Relaxed structures from a DFT study of B in place of Al at the 180° domain wall on (10-10) in wurtzite AlN

They can include metastable forms and reference structures, such as a clean host or a free molecule. Learned potentials proposed many of the starting structures, and made any amorphous part.

The defect with the wall at one place (Al215BN216), relaxed in r2SCAN+rVV10:
432
Lattice="14.9181 0 0 0 12.4148 0 -0.0006 1.5534 24.2525" pbc="T T T"
N 2.711 2.243 0.936
Al 4.631 2.243 0.942
N 7.684 2.242 0.935
Al 9.605 2.242 0.942
N 12.656 2.242 0.932
Al 14.577 2.243 0.938
N 2.71 5.346 0.934
Al 4.63 5.346 0.941
N 7.685 5.346 0.935
Al 9.605 5.346 0.94
N 12.658 5.345 0.928
Al 14.579 5.344 0.931
N 7.685 8.45 0.935
N 2.71 8.45 0.934
Al 4.63 8.45 0.941
Al 9.605 8.45 0.941
N 12.658 8.451 0.928
Al 14.579 8.452 0.932
N 2.711 11.553 0.936
Al 4.631 11.553 0.943
N 7.684 11.553 0.935
Al 9.605 11.553 0.942
N 12.656 11.554 0.932
Al 14.577 11.553 0.938
N 0.241 0.691 1.809
Al 2.129 0.691 1.799
N 5.214 0.691 1.812
Al 7.103 0.691 1.8
N 10.187 0.691 1.811
Al 12.076 0.691 1.798
N 0.241 3.795 1.808
Al 2.129 3.794 1.799
N 5.214 3.795 1.811
Al 7.103 3.795 1.799
N 10.188 3.795 1.81
Al 12.076 3.795 1.797
N 0.24 6.898 1.803
Al 2.129 6.898 1.797
N 5.214 6.898 1.81
Al 7.102 6.898 1.798
N 10.189 6.898 1.809
Al 12.078 6.898 1.794
N 0.241 10.001 1.809
Al 2.129 10.002 1.799
N 5.214 10.001 1.811
Al 7.103 10.001 1.799
N 10.188 10.001 1.811
Al 12.076 10.001 1.797
N 2.72 0.691 3.6
Al 4.617 0.691 3.608
N 7.693 0.691 3.6
Al 9.591 0.691 3.608
N 12.666 0.691 3.599
Al 14.563 0.691 3.607
N 2.72 3.795 3.6
Al 4.617 3.795 3.608
N 7.693 3.795 3.599
Al 9.591 3.795 3.607
N 12.666 3.795 3.598
Al 14.563 3.795 3.606
N 2.719 6.898 3.599
Al 4.617 6.898 3.607
N 7.694 6.898 3.599
Al 9.591 6.898 3.606
N 12.666 6.898 3.596
Al 14.563 6.898 3.603
N 2.72 10.002 3.6
Al 4.617 10.002 3.608
N 7.694 10.002 3.6
Al 9.591 10.002 3.607
N 12.666 10.002 3.598
Al 14.563 10.001 3.606
N 0.234 2.243 4.498
Al 2.131 2.243 4.49
N 5.207 2.243 4.498
Al 7.104 2.243 4.49
N 10.18 2.243 4.498
Al 12.077 2.243 4.489
N 0.234 5.347 4.497
Al 2.131 5.347 4.49
N 5.207 5.347 4.498
Al 7.104 5.347 4.49
N 10.18 5.347 4.497
Al 12.077 5.347 4.488
N 0.234 8.449 4.498
Al 2.13 8.45 4.491
N 5.206 8.45 4.498
Al 7.104 8.45 4.49
N 10.18 8.45 4.498
Al 12.077 8.45 4.489
N 0.234 11.554 4.498
Al 2.131 11.554 4.491
N 5.207 11.553 4.498
Al 7.104 11.554 4.49
N 10.18 11.554 4.498
Al 12.077 11.554 4.489
N 2.727 2.243 6.287
Al 4.615 2.243 6.299
N 7.701 2.243 6.286
Al 9.589 2.243 6.298
N 12.673 2.243 6.286
Al 14.561 2.243 6.299
N 2.726 5.347 6.287
Al 4.615 5.347 6.298
N 7.701 5.347 6.286
Al 9.59 5.347 6.298
N 12.673 5.346 6.286
Al 14.561 5.346 6.299
N 2.726 8.45 6.288
Al 4.615 8.45 6.299
Al 9.59 8.45 6.299
N 12.673 8.45 6.287
Al 14.562 8.45 6.301
N 7.701 8.45 6.287
N 2.727 11.554 6.288
Al 4.615 11.554 6.299
N 7.701 11.554 6.287
Al 9.59 11.554 6.299
N 12.673 11.554 6.286
Al 14.561 11.554 6.3
N 0.223 0.692 7.167
Al 2.144 0.691 7.158
N 5.197 0.691 7.162
Al 7.118 0.691 7.156
N 10.171 0.691 7.163
Al 12.091 0.691 7.157
N 0.223 3.794 7.166
Al 2.144 3.795 7.158
N 5.197 3.795 7.162
Al 7.118 3.795 7.155
N 10.171 3.795 7.163
Al 12.091 3.795 7.156
N 0.223 6.897 7.167
Al 2.143 6.898 7.158
N 5.197 6.898 7.162
Al 7.118 6.898 7.156
N 10.172 6.898 7.163
Al 12.092 6.898 7.157
N 0.223 10.003 7.167
Al 2.143 10.002 7.158
N 5.197 10.002 7.162
Al 7.118 10.002 7.156
N 10.172 10.002 7.163
Al 12.092 10.002 7.157
Al 0.324 0.693 9.047
N 2.244 0.692 9.037
Al 5.296 0.691 9.042
N 7.217 0.691 9.035
Al 10.271 0.692 9.042
N 12.191 0.692 9.036
Al 0.324 3.793 9.047
N 2.244 3.794 9.037
Al 5.296 3.795 9.041
N 7.217 3.795 9.035
Al 10.27 3.794 9.042
N 12.191 3.794 9.036
Al 0.323 6.895 9.049
N 2.243 6.897 9.037
Al 5.296 6.898 9.042
N 7.217 6.898 9.035
Al 10.271 6.898 9.043
N 12.191 6.896 9.038
Al 0.323 10.006 9.048
N 2.243 10.004 9.037
Al 5.296 10.003 9.042
N 7.217 10.003 9.035
Al 10.271 10.003 9.043
N 12.191 10.004 9.038
Al 2.825 2.243 9.902
N 4.714 2.243 9.911
Al 7.798 2.243 9.9
N 9.687 2.243 9.912
Al 12.771 2.243 9.904
N 14.66 2.243 9.923
Al 2.823 5.345 9.903
N 4.713 5.346 9.912
Al 7.799 5.346 9.9
N 9.688 5.346 9.913
Al 12.772 5.344 9.905
N 14.66 5.341 9.925
Al 2.824 8.45 9.9
N 4.713 8.45 9.909
Al 7.799 8.45 9.899
N 9.688 8.45 9.91
Al 12.771 8.45 9.901
N 14.659 8.45 9.913
Al 2.823 11.556 9.903
N 4.713 11.555 9.911
Al 7.799 11.555 9.9
N 9.688 11.555 9.912
Al 12.772 11.557 9.905
N 14.66 11.56 9.925
Al 0.341 2.243 11.721
N 2.234 2.243 11.701
Al 5.31 2.243 11.706
N 7.207 2.243 11.7
Al 10.285 2.243 11.707
N 12.181 2.243 11.703
Al 0.337 5.336 11.725
N 2.232 5.344 11.703
Al 5.311 5.345 11.707
N 7.207 5.345 11.7
Al 10.286 5.344 11.708
N 12.183 5.341 11.706
Al 0.339 8.451 11.707
N 2.234 8.451 11.699
Al 5.312 8.451 11.704
N 7.208 8.451 11.698
Al 10.284 8.451 11.706
N 12.18 8.451 11.701
Al 0.337 11.565 11.725
N 2.232 11.557 11.703
Al 5.311 11.556 11.706
N 7.207 11.556 11.7
Al 10.286 11.557 11.708
N 12.183 11.56 11.706
Al 2.817 3.793 12.599
N 4.716 3.793 12.597
Al 7.793 3.794 12.598
N 9.695 3.794 12.602
Al 12.771 3.789 12.606
N 14.67 3.779 12.638
Al 2.821 6.899 12.593
N 4.72 6.898 12.594
Al 7.794 6.898 12.593
N 9.694 6.898 12.595
Al 12.767 6.898 12.596
N 14.665 6.898 12.599
Al 2.821 10.003 12.593
N 4.72 10.003 12.594
Al 7.794 10.004 12.593
N 9.694 10.003 12.595
Al 12.767 10.004 12.596
N 14.665 10.004 12.599
Al 2.817 13.108 12.599
N 4.716 13.108 12.597
Al 7.793 13.107 12.598
N 9.695 13.107 12.602
Al 12.771 13.113 12.606
N 14.67 13.122 12.638
Al 0.341 3.779 14.448
N 2.23 3.797 14.392
Al 5.291 3.79 14.394
N 7.193 3.792 14.389
Al 10.292 3.788 14.394
N 12.198 3.78 14.402
Al 0.337 6.899 14.39
N 2.233 6.9 14.386
Al 5.309 6.898 14.387
N 7.208 6.897 14.387
Al 10.28 6.896 14.389
N 12.178 6.896 14.39
Al 0.337 10.003 14.39
N 2.233 10.001 14.386
Al 5.309 10.003 14.387
N 7.208 10.005 14.387
Al 10.28 10.005 14.389
N 12.178 10.005 14.389
Al 0.341 13.123 14.448
N 2.23 13.104 14.392
Al 5.291 13.111 14.394
N 7.193 13.109 14.389
Al 10.292 13.114 14.394
N 12.198 13.122 14.402
Al 2.763 2.244 15.305
N 4.677 2.243 15.298
Al 7.789 2.243 15.28
N 9.682 2.243 15.281
Al 12.806 2.244 15.33
Al 2.82 5.349 15.28
N 4.715 5.349 15.28
Al 7.792 5.342 15.283
N 9.696 5.342 15.284
Al 12.773 5.345 15.282
N 14.665 5.35 15.281
Al 2.822 8.451 15.281
N 4.72 8.451 15.281
Al 7.795 8.451 15.281
N 9.694 8.451 15.282
Al 12.768 8.451 15.281
N 14.664 8.451 15.282
Al 2.82 11.552 15.28
N 4.714 11.553 15.28
Al 7.792 11.559 15.283
N 9.696 11.56 15.284
Al 12.773 11.556 15.282
N 14.665 11.552 15.281
N 14.734 2.244 15.49
B 0.368 2.244 17.071
N 2.027 2.244 17.072
Al 5.301 2.244 17.073
N 7.196 2.244 17.072
Al 10.265 2.244 17.072
N 12.142 2.244 17.072
Al 0.339 5.294 17.058
N 2.229 5.346 17.068
Al 5.29 5.34 17.073
N 7.192 5.344 17.073
Al 10.293 5.339 17.076
N 12.199 5.329 17.079
Al 0.333 8.451 17.072
N 2.229 8.451 17.073
Al 5.307 8.451 17.073
N 7.206 8.451 17.073
Al 10.284 8.451 17.073
N 12.185 8.451 17.075
Al 0.339 11.608 17.058
N 2.229 11.556 17.068
Al 5.29 11.562 17.073
N 7.192 11.558 17.073
Al 10.292 11.563 17.076
N 12.199 11.573 17.078
N 14.735 3.617 17.862
Al 12.807 3.753 17.941
Al 12.807 13.148 17.941
N 14.734 13.285 17.862
Al 2.762 3.776 17.954
N 4.677 3.781 17.958
Al 7.789 3.796 17.966
N 9.682 3.796 17.966
Al 2.817 6.896 17.964
N 4.715 6.898 17.966
Al 7.794 6.896 17.964
N 9.696 6.895 17.963
Al 12.773 6.891 17.964
N 14.67 6.869 17.957
Al 2.817 10.006 17.964
N 4.715 10.004 17.966
Al 7.794 10.006 17.964
N 9.696 10.007 17.963
Al 12.773 10.011 17.964
N 14.67 10.034 17.957
Al 2.762 13.127 17.954
N 4.677 13.121 17.958
Al 7.789 13.106 17.966
N 9.682 13.106 17.966
Al 0.339 3.753 19.714
Al 10.29 3.793 19.749
N 12.197 3.79 19.736
Al 0.337 6.891 19.749
Al 0.337 10.011 19.749
Al 0.339 13.149 19.714
Al 10.29 13.109 19.749
N 12.197 13.112 19.736
N 2.23 3.79 19.757
Al 5.289 3.792 19.752
N 7.192 3.794 19.754
N 2.233 6.898 19.757
Al 5.305 6.898 19.758
N 7.206 6.898 19.757
Al 10.28 6.898 19.758
N 12.18 6.897 19.755
N 2.233 10.004 19.757
Al 5.305 10.004 19.758
N 7.206 10.004 19.757
Al 10.28 10.005 19.758
N 12.18 10.005 19.755
N 2.23 13.112 19.757
Al 5.289 13.11 19.752
N 7.192 13.108 19.754
Al 7.794 2.244 20.642
N 9.695 2.244 20.647
Al 12.775 2.244 20.643
Al 2.82 5.344 20.642
Al 7.796 5.344 20.644
N 9.695 5.342 20.648
Al 12.774 5.34 20.633
N 14.67 5.322 20.614
Al 2.825 8.451 20.645
Al 7.797 8.451 20.646
Al 12.77 8.451 20.641
N 14.666 8.451 20.639
Al 2.82 11.559 20.642
Al 7.796 11.559 20.644
N 9.695 11.56 20.648
Al 12.774 11.562 20.633
N 14.67 11.58 20.614
Al 2.823 2.244 20.65
N 4.715 2.244 20.656
N 14.665 2.244 20.654
N 4.716 5.346 20.651
N 4.72 8.451 20.652
N 9.693 8.451 20.65
N 4.716 11.556 20.651
Al 0.339 2.244 22.448
N 2.226 2.244 22.444
N 7.2 2.244 22.439
Al 10.282 2.244 22.448
N 12.171 2.244 22.435
Al 0.336 5.338 22.43
N 2.224 5.346 22.437
Al 5.31 5.346 22.449
N 7.199 5.347 22.439
Al 10.285 5.346 22.447
N 12.175 5.344 22.43
Al 0.337 8.451 22.441
N 2.225 8.451 22.439
N 7.199 8.451 22.441
Al 10.284 8.451 22.449
N 12.172 8.451 22.436
Al 0.336 11.565 22.43
N 2.224 11.557 22.437
Al 5.31 11.556 22.449
N 7.199 11.556 22.439
Al 10.285 11.557 22.447
N 12.175 11.558 22.43
Al 5.311 2.244 22.452
Al 5.31 8.451 22.451
Al 2.809 3.796 23.31
N 4.729 3.796 23.316
Al 7.783 3.796 23.309
N 9.703 3.795 23.315
Al 12.755 3.795 23.305
N 14.674 3.795 23.311
Al 2.807 6.898 23.307
N 4.728 6.898 23.314
Al 7.783 6.899 23.308
N 9.704 6.898 23.313
Al 12.754 6.897 23.301
N 14.674 6.894 23.299
Al 2.807 10.005 23.307
N 4.728 10.004 23.314
Al 7.783 10.004 23.308
N 9.704 10.005 23.313
Al 12.755 10.005 23.301
N 14.674 10.009 23.299
Al 2.809 13.106 23.31
N 4.729 13.107 23.316
Al 7.783 13.107 23.309
N 9.703 13.107 23.315
Al 12.755 13.108 23.305
N 14.674 13.107 23.311

The defect with the wall at one place (Al215BN216), relaxed in r2SCAN+rVV10:
432
Lattice="14.9181 0 0 0 12.4148 0 -0.0006 1.5534 24.2525" pbc="T T T"
N 2.719 2.24 0.947
N 7.693 2.242 0.944
N 12.668 2.241 0.946
N 2.719 5.348 0.947
N 7.693 5.347 0.944
N 12.668 5.348 0.946
N 2.72 8.451 0.945
N 7.693 8.45 0.944
N 12.667 8.451 0.946
N 2.72 11.553 0.945
N 7.693 11.554 0.944
N 12.667 11.553 0.945
Al 4.64 2.242 0.951
Al 9.614 2.242 0.951
Al 14.588 2.239 0.957
Al 4.64 5.347 0.951
Al 9.614 5.347 0.951
Al 14.588 5.35 0.957
Al 9.614 8.45 0.95
Al 4.64 8.451 0.951
Al 14.586 8.452 0.956
Al 4.64 11.553 0.951
Al 9.614 11.554 0.95
Al 14.586 11.552 0.956
N 0.25 0.685 1.833
Al 2.139 0.688 1.814
N 5.222 0.69 1.821
Al 7.112 0.69 1.809
N 10.198 0.69 1.82
Al 12.087 0.689 1.812
N 0.252 3.794 1.822
Al 2.139 3.794 1.81
N 5.223 3.794 1.819
Al 7.112 3.794 1.808
N 10.197 3.794 1.818
Al 12.086 3.794 1.809
N 0.25 6.904 1.833
Al 2.139 6.901 1.814
N 5.222 6.899 1.821
Al 7.112 6.899 1.809
N 10.198 6.899 1.82
Al 12.087 6.899 1.812
N 0.25 10.002 1.832
Al 2.139 10.002 1.813
N 5.223 10.002 1.821
Al 7.112 10.002 1.809
N 10.197 10.002 1.82
Al 12.085 10.002 1.811
N 2.727 0.685 3.615
Al 4.624 0.688 3.617
N 7.703 0.689 3.608
Al 9.599 0.689 3.615
N 12.678 0.688 3.612
Al 14.573 0.68 3.634
N 2.73 3.794 3.61
Al 4.626 3.795 3.614
N 7.702 3.795 3.607
Al 9.598 3.795 3.612
N 12.676 3.795 3.607
Al 14.572 3.795 3.616
N 2.727 6.904 3.615
Al 4.624 6.901 3.617
N 7.703 6.9 3.608
Al 9.599 6.9 3.615
N 12.678 6.901 3.612
Al 14.573 6.909 3.634
N 2.73 10.002 3.612
Al 4.625 10.002 3.616
N 7.703 10.002 3.608
Al 9.6 10.002 3.615
N 12.676 10.002 3.61
Al 14.569 10.002 3.63
N 0.245 2.242 4.507
Al 2.143 2.242 4.505
N 5.216 2.242 4.504
Al 7.116 2.242 4.502
N 10.19 2.243 4.503
Al 12.089 2.243 4.502
N 0.245 5.348 4.507
Al 2.143 5.348 4.505
N 5.216 5.347 4.504
Al 7.116 5.347 4.502
N 10.19 5.347 4.503
Al 12.089 5.347 4.502
N 0.24 8.466 4.547
Al 2.139 8.457 4.515
N 5.215 8.451 4.511
Al 7.118 8.451 4.506
N 10.194 8.452 4.506
Al 12.093 8.452 4.508
N 0.24 11.538 4.547
Al 2.139 11.547 4.515
N 5.215 11.553 4.511
Al 7.118 11.553 4.506
N 10.194 11.552 4.506
Al 12.093 11.552 4.508
N 2.732 2.24 6.298
Al 4.63 2.24 6.298
N 7.702 2.241 6.296
Al 9.601 2.242 6.296
N 12.677 2.244 6.294
Al 14.573 2.243 6.299
N 2.732 5.349 6.298
Al 4.63 5.349 6.298
N 7.702 5.348 6.296
Al 9.601 5.347 6.296
N 12.677 5.345 6.294
Al 14.573 5.347 6.299
N 12.68 8.448 6.301
N 2.712 8.466 6.311
Al 4.618 8.458 6.303
N 7.717 8.453 6.297
Al 9.619 8.455 6.302
N 2.712 11.539 6.311
Al 4.618 11.546 6.303
Al 9.619 11.549 6.303
N 7.717 11.551 6.297
N 12.68 11.556 6.301
Al 14.569 8.467 6.356
Al 14.569 11.538 6.357
N 0.245 0.694 7.189
Al 2.137 0.689 7.191
N 5.214 0.686 7.193
Al 7.118 0.686 7.192
N 10.195 0.693 7.188
Al 12.09 0.694 7.189
N 0.246 3.795 7.19
Al 2.142 3.795 7.19
N 5.216 3.795 7.19
Al 7.115 3.795 7.19
N 10.19 3.795 7.19
Al 12.088 3.795 7.19
N 0.245 6.896 7.189
Al 2.137 6.9 7.191
N 5.214 6.904 7.193
Al 7.118 6.903 7.192
N 10.195 6.897 7.188
Al 12.09 6.896 7.189
Al 2.104 10.002 7.239
N 5.228 10.002 7.19
Al 7.121 10.002 7.189
N 10.232 10.002 7.207
Al 12.146 10.002 7.213
N 0.176 10.002 7.398
Al 14.571 0.638 8.967
N 2.711 0.673 8.987
Al 4.618 0.683 8.985
N 7.718 0.688 8.982
Al 9.62 0.684 8.982
N 12.68 0.689 8.977
N 2.725 3.795 8.984
Al 4.626 3.795 8.982
N 7.704 3.795 8.982
Al 9.603 3.795 8.982
N 12.68 3.795 8.981
Al 14.577 3.795 8.981
N 2.711 6.917 8.987
Al 4.618 6.907 8.985
N 7.717 6.902 8.982
Al 9.62 6.906 8.982
N 12.68 6.9 8.977
Al 14.571 6.952 8.967
N 2.767 10.002 8.981
Al 4.645 10.002 8.981
N 7.714 10.002 8.981
Al 9.609 10.002 8.981
N 12.882 10.002 8.981
B 14.541 10.002 8.98
Al 2.103 8.492 9.85
N 0.175 8.629 9.771
N 0.175 11.376 9.771
Al 2.103 11.512 9.85
N 0.24 2.212 9.866
Al 2.137 2.234 9.873
N 5.214 2.239 9.872
Al 7.116 2.24 9.873
N 10.195 2.241 9.875
Al 12.093 2.24 9.873
N 10.195 5.348 9.875
Al 12.093 5.35 9.873
N 0.24 5.377 9.866
Al 2.137 5.355 9.873
N 5.214 5.351 9.872
Al 7.116 5.35 9.873
N 5.227 8.45 9.875
Al 7.121 8.45 9.875
N 10.233 8.465 9.867
Al 12.147 8.471 9.863
N 10.233 11.54 9.867
Al 12.147 11.534 9.863
N 5.228 11.555 9.875
Al 7.121 11.555 9.875
N 2.713 8.456 11.645
Al 14.571 8.493 11.623
N 2.713 11.549 11.645
Al 14.571 11.512 11.623
N 2.73 2.241 11.664
Al 4.63 2.241 11.666
N 7.704 2.242 11.666
Al 9.605 2.242 11.667
N 12.677 2.242 11.665
Al 14.573 2.235 11.658
N 2.73 5.349 11.664
Al 4.629 5.349 11.666
N 7.704 5.348 11.666
Al 9.605 5.348 11.667
N 12.677 5.348 11.665
Al 14.573 5.355 11.658
Al 4.619 8.453 11.658
N 7.718 8.452 11.663
Al 9.621 8.454 11.661
N 12.68 8.456 11.666
N 12.68 11.549 11.666
Al 4.62 11.552 11.658
N 7.718 11.553 11.663
Al 9.621 11.551 11.661
N 0.243 3.795 12.548
N 0.24 6.924 12.523
Al 2.136 6.906 12.542
N 0.24 13.081 12.523
Al 2.136 13.099 12.542
Al 2.14 3.795 12.55
N 5.217 3.795 12.559
Al 7.113 3.795 12.555
N 10.19 3.795 12.561
Al 12.085 3.795 12.554
N 5.215 6.904 12.557
Al 7.114 6.903 12.553
N 10.194 6.9 12.559
Al 12.089 6.902 12.551
N 0.245 10.002 12.563
Al 2.135 10.002 12.552
N 5.214 10.002 12.556
Al 7.116 10.002 12.551
N 10.195 10.002 12.565
Al 12.087 10.002 12.559
N 5.215 13.101 12.557
Al 7.114 13.102 12.553
N 10.194 13.104 12.559
Al 12.089 13.102 12.551
N 2.737 3.795 14.345
N 7.71 3.795 14.35
N 12.685 3.795 14.348
N 2.735 6.902 14.339
N 7.711 6.899 14.348
N 12.686 6.901 14.346
Al 14.574 6.908 14.339
N 2.739 10.002 14.344
N 7.709 10.002 14.348
N 2.735 13.103 14.339
N 7.711 13.106 14.348
N 12.686 13.104 14.346
Al 14.574 13.097 14.339
Al 4.626 3.795 14.358
Al 9.6 3.795 14.36
Al 14.572 3.795 14.35
Al 4.625 6.901 14.356
Al 9.6 6.9 14.358
Al 4.627 10.002 14.357
Al 9.599 10.002 14.361
N 12.684 10.002 14.352
Al 14.571 10.003 14.357
Al 4.625 13.104 14.356
Al 9.6 13.105 14.358
N 0.235 2.238 15.208
Al 2.155 2.241 15.21
N 5.206 2.242 15.222
Al 7.127 2.243 15.217
N 10.182 2.242 15.223
Al 12.103 2.242 15.215
Al 2.155 5.349 15.21
N 5.206 5.348 15.222
Al 7.127 5.348 15.217
N 10.182 5.348 15.223
Al 12.103 5.349 15.215
N 0.235 5.353 15.208
N 0.236 8.451 15.22
Al 2.155 8.452 15.214
N 5.206 8.451 15.224
Al 7.127 8.451 15.218
N 10.18 8.45 15.225
Al 12.101 8.45 15.219
N 0.236 11.554 15.22
Al 2.155 11.553 15.214
N 5.207 11.554 15.223
Al 7.127 11.554 15.218
N 10.18 11.555 15.225
Al 12.101 11.555 15.219
Al 0.331 2.241 17.093
N 2.252 2.243 17.09
Al 5.305 2.243 17.102
N 7.225 2.244 17.096
Al 10.28 2.243 17.102
N 12.2 2.243 17.095
Al 0.332 5.349 17.093
N 2.252 5.348 17.09
Al 5.305 5.348 17.102
N 7.225 5.347 17.096
Al 10.28 5.348 17.102
N 12.2 5.348 17.096
Al 0.333 8.451 17.099
N 2.254 8.451 17.094
Al 5.305 8.451 17.103
N 7.226 8.451 17.097
Al 10.279 8.451 17.104
N 12.199 8.451 17.098
Al 0.333 11.555 17.099
N 2.254 11.554 17.094
Al 5.305 11.555 17.103
N 7.226 11.555 17.097
Al 10.279 11.555 17.104
N 12.199 11.555 17.098
Al 2.833 3.796 17.956
N 4.721 3.795 17.971
Al 7.808 3.796 17.96
N 9.697 3.795 17.971
Al 12.781 3.795 17.959
N 14.67 3.796 17.965
Al 2.834 6.899 17.958
N 4.722 6.899 17.972
Al 7.808 6.899 17.961
N 9.696 6.899 17.973
Al 12.781 6.899 17.961
N 14.669 6.899 17.97
Al 2.835 10.003 17.959
N 4.723 10.003 17.972
Al 7.808 10.003 17.961
N 9.696 10.003 17.973
Al 12.781 10.003 17.961
N 14.669 10.003 17.97
Al 2.834 13.107 17.958
N 4.722 13.107 17.972
Al 7.808 13.107 17.96
N 9.696 13.107 17.973
Al 12.781 13.106 17.96
N 14.669 13.107 17.969
Al 0.347 3.796 19.765
N 2.244 3.796 19.758
Al 5.319 3.796 19.768
N 7.216 3.796 19.76
Al 10.293 3.796 19.768
N 12.191 3.796 19.76
Al 0.347 6.899 19.768
N 2.244 6.899 19.76
Al 5.319 6.899 19.769
N 7.217 6.899 19.761
Al 10.293 6.899 19.769
N 12.19 6.899 19.762
Al 0.347 10.003 19.768
N 2.244 10.003 19.76
Al 5.32 10.003 19.769
N 7.217 10.003 19.761
Al 10.293 10.003 19.769
N 12.19 10.003 19.762
Al 0.347 13.107 19.767
N 2.244 13.107 19.759
Al 5.32 13.107 19.768
N 7.217 13.107 19.761
Al 10.293 13.107 19.769
N 12.19 13.107 19.761
Al 2.833 2.244 20.65
N 4.73 2.244 20.659
Al 7.806 2.244 20.651
N 9.704 2.244 20.659
Al 12.78 2.244 20.651
N 14.676 2.244 20.658
Al 2.833 5.347 20.651
N 4.73 5.347 20.659
Al 7.806 5.347 20.651
N 9.704 5.347 20.66
Al 12.78 5.347 20.652
N 14.677 5.347 20.66
Al 2.833 8.451 20.651
N 4.73 8.451 20.659
Al 7.806 8.451 20.651
N 9.704 8.451 20.66
Al 12.78 8.451 20.652
N 14.676 8.451 20.66
Al 2.833 11.555 20.65
N 4.73 11.555 20.659
Al 7.806 11.555 20.651
N 9.704 11.555 20.659
Al 12.779 11.555 20.652
N 14.676 11.555 20.659
N 2.237 2.244 22.447
N 7.209 2.244 22.447
N 12.184 2.244 22.448
N 2.237 5.347 22.448
N 7.209 5.348 22.448
N 12.184 5.347 22.45
N 2.237 8.452 22.448
N 7.209 8.451 22.448
N 12.184 8.451 22.449
N 2.237 11.555 22.447
N 7.209 11.555 22.448
N 12.183 11.555 22.449
Al 0.349 2.244 22.46
Al 5.321 2.244 22.46
Al 10.295 2.244 22.46
Al 0.349 5.347 22.462
Al 5.32 5.347 22.46
Al 10.295 5.347 22.46
Al 0.349 8.452 22.461
Al 5.32 8.451 22.46
Al 10.295 8.451 22.46
Al 0.349 11.555 22.461
Al 5.321 11.555 22.46
Al 10.295 11.555 22.46
Al 2.818 3.795 23.318
N 4.738 3.795 23.325
Al 7.792 3.796 23.317
N 9.713 3.796 23.324
Al 12.767 3.795 23.32
N 14.687 3.794 23.328
Al 2.818 6.9 23.318
N 4.738 6.899 23.325
Al 7.792 6.899 23.317
N 9.713 6.899 23.324
Al 12.767 6.9 23.32
N 14.687 6.901 23.328
Al 2.819 10.004 23.318
N 4.739 10.003 23.324
Al 7.792 10.003 23.317
N 9.713 10.003 23.324
Al 12.766 10.003 23.319
N 14.687 10.004 23.328
Al 2.819 13.107 23.318
N 4.739 13.107 23.324
Al 7.792 13.107 23.317
N 9.713 13.107 23.323
Al 12.766 13.107 23.319
N 14.687 13.107 23.328
